Relaxed surfaces of TaNiPd4Au4 (C2/m)

Miller indices refer to the conventional cell with roughly a = 14.8 Å, b = 3.9 Å, c = 5.6 Å, beta = 100.9°. A slab's termination, or an adsorbate's site, needn't be the most stable one. Unless it was free, the lattice is the bulk crystal's, which may come from another functional.

A (100) slab (8 Au, 2 Ni, 8 Pd and 2 Ta atoms), relaxed in r2SCAN:
20
Lattice="3.7338 0 0 0 5.6489 0 0 0 28.1971" pbc="T T F"
Au 0 2.756 7.534
Au 0 5.572 7.484
Pd 1.867 1.31 9.023
Pd 1.867 4.194 9.043
Ta 0 2.743 10.35
Ni 0 5.576 10.388
Pd 1.867 1.32 11.705
Pd 1.867 4.162 11.724
Au 0 2.722 13.26
Au 0 5.56 13.288
Au 1.867 1.317 14.937
Au 1.867 4.128 14.909
Pd 0 2.719 16.492
Pd 0 5.526 16.473
Ta 1.867 1.297 17.847
Ni 1.867 4.112 17.809
Pd 0 2.729 19.174
Pd 0 5.494 19.155
Au 1.867 1.283 20.663
Au 1.867 4.116 20.714

A (100) slab (4 Au, 1 Ni, 4 Pd and 1 Ta atoms), relaxed in RPBE:
10
Lattice="3.803 0 0 0 5.7426 0 0 0 20.8342" pbc="T T F"
Au 0 2.784 7.535
Au 0 5.655 7.455
Pd 1.902 1.327 9.051
Pd 1.902 4.241 9.05
Ta 0 2.785 10.417
Ni 0 5.656 10.417
Pd 1.902 1.328 11.784
Pd 1.902 4.243 11.783
Au 0 2.785 13.299
Au 0 5.657 13.379
